Relaxed point defects in InAlB2O6 (R32)

Each is one defect in a periodic cell, named by the atoms that it adds and removes. Nearby atoms may have rearranged, and its site needn't be the most stable one. Unless it was free, the lattice is the bulk crystal's, which may come from another functional.

One O vacancy (Al14B28In14O83), relaxed in r2SCAN:
139
Lattice="-2.3193 -6.6952 9.8394 -6.9578 -1.339 -9.8394 0 0 -29.5181" pbc="T T T"
O -5.435 -1.104 -36.702
Al -6.954 -1.345 -35.57
O -6.029 -2.679 -34.442
Al -6.96 -4.045 -33.3
B -6.961 -1.355 -32.225
O -5.593 -1.207 -32.189
O -7.871 -5.268 -32.146
In -4.642 -2.673 -30.891
O -8.568 -6.856 -29.506
O -6.288 -5.212 -29.486
B -6.97 -4.029 -29.516
O -6.281 -2.848 -29.524
O -3.954 -1.168 -29.521
In -2.311 -1.338 -28.149
O -3.264 -2.808 -26.85
O -5.203 -1.419 -26.852
O -0.563 -1.412 -26.865
B -6.964 -6.678 -26.813
O -7.528 -5.427 -26.84
O -5.438 -3.784 -26.839
B -4.633 -2.668 -26.816
Al -6.958 -4.005 -25.71
O -8.58 -6.56 -24.604
O -6.025 -5.354 -24.598
B -4.633 -5.352 -24.596
O -3.936 -4.15 -24.594
O -6.26 -2.542 -24.594
O -1.618 -2.549 -24.594
O -3.705 -1.345 -24.595
B -2.313 -1.345 -24.598
Al -6.956 -6.7 -23.486
Al -4.621 -2.685 -23.468
O -7.524 -5.274 -22.35
B -6.954 -4.021 -22.375
O -5.439 -6.919 -22.347
O -2.88 -5.282 -22.337
B -2.278 -4.04 -22.343
O -5.586 -3.887 -22.344
O -3.092 -2.918 -22.331
O -5.211 -1.263 -22.337
O -0.57 -1.266 -22.346
In -4.633 -5.359 -21.052
In -2.327 -1.342 -21.044
O -8.329 -6.693 -19.682
B -6.964 -6.687 -19.683
O -3.667 -6.695 -19.682
O -6.298 -5.494 -19.694
O -3.981 -3.86 -19.67
O -6.037 -2.679 -19.681
B -4.664 -2.679 -19.676
O -1.375 -2.673 -19.667
O -3.981 -1.499 -19.68
In -6.996 -4.008 -18.318
In -2.327 -4.014 -18.308
In -0.003 -0.005 -18.314
O -5.441 -6.471 -17.019
O -7.906 -5.485 -17.02
O -3.276 -5.481 -17.015
B -4.646 -5.348 -16.992
O -5.219 -4.098 -17.022
O -3.121 -2.449 -17.014
O -5.588 -1.468 -17.016
O -0.952 -1.466 -17.01
B -2.321 -1.33 -16.987
Al -6.954 -6.693 -15.881
Al -4.64 -2.676 -15.887
B -9.275 -8.032 -14.763
O -8.576 -6.827 -14.763
O -3.942 -6.834 -14.766
O -6.261 -5.222 -14.766
B -6.954 -4.015 -14.762
O -3.709 -4.017 -14.766
B -2.319 -4.018 -14.766
O -6.261 -2.81 -14.765
O -1.624 -2.811 -14.759
O -3.94 -1.203 -14.765
Al -4.643 -5.369 -13.653
Al -2.316 -1.336 -13.658
B -4.641 -2.692 -12.553
B -6.963 -6.705 -12.532
O -5.593 -6.571 -12.512
O -7.761 -5.584 -12.508
O -3.126 -5.593 -12.525
O -5.207 -3.943 -12.526
O -3.271 -2.545 -12.507
O -5.432 -1.571 -12.506
O -0.804 -1.568 -12.501
In -6.959 -4.017 -11.219
In -2.324 -4.046 -11.241
In -0.037 -0.008 -11.206
O -6.014 -5.36 -9.86
O -3.968 -4.161 -9.88
O -6.247 -2.513 -9.863
O -8.625 -6.555 -9.832
O -3.963 -6.526 -9.841
B -4.651 -5.344 -9.849
O -1.783 -2.506 -9.83
B -6.942 -1.337 -9.844
B -2.474 -1.341 -9.841
In -4.505 -2.528 -8.592
In -6.961 -6.683 -8.473
O -5.207 -6.772 -7.182
O -7.73 -5.114 -7.185
O -3.111 -5.136 -7.181
O -5.552 -4.104 -7.223
B -6.916 -3.991 -7.179
O -0.807 -1.103 -7.184
B -2.318 -4.016 -7.141
O -2.879 -2.761 -7.15
Al -4.644 -5.326 -6.071
Al -2.318 -1.334 -6.031
O -8.341 -6.691 -4.924
B -6.95 -6.691 -4.922
O -3.705 -6.691 -4.929
O -6.257 -5.485 -4.932
O -3.941 -3.881 -4.923
B -4.641 -2.678 -4.929
O -1.386 -2.676 -4.919
O -3.943 -1.471 -4.922
Al -9.27 -8.027 -3.795
Al -2.318 -4.018 -3.804
O -5.199 -6.608 -2.698
B -4.637 -5.354 -2.708
O -3.267 -5.224 -2.666
O -5.43 -4.235 -2.669
O -2.888 -2.594 -2.669
B -2.319 -1.342 -2.698
O -0.95 -1.208 -2.672
In -6.829 -6.835 -1.263
O -4.106 -6.87 -0.019
O -3.695 -4.017 -0.001
B -2.33 -4.022 -0.002
O -1.641 -2.844 -0.006
In -4.641 -5.33 1.394
O -5.593 -6.825 2.661
B -2.316 -6.686 2.692
O -2.879 -5.43 2.665
Al -2.296 -4.005 3.801
O -3.939 -6.558 4.917
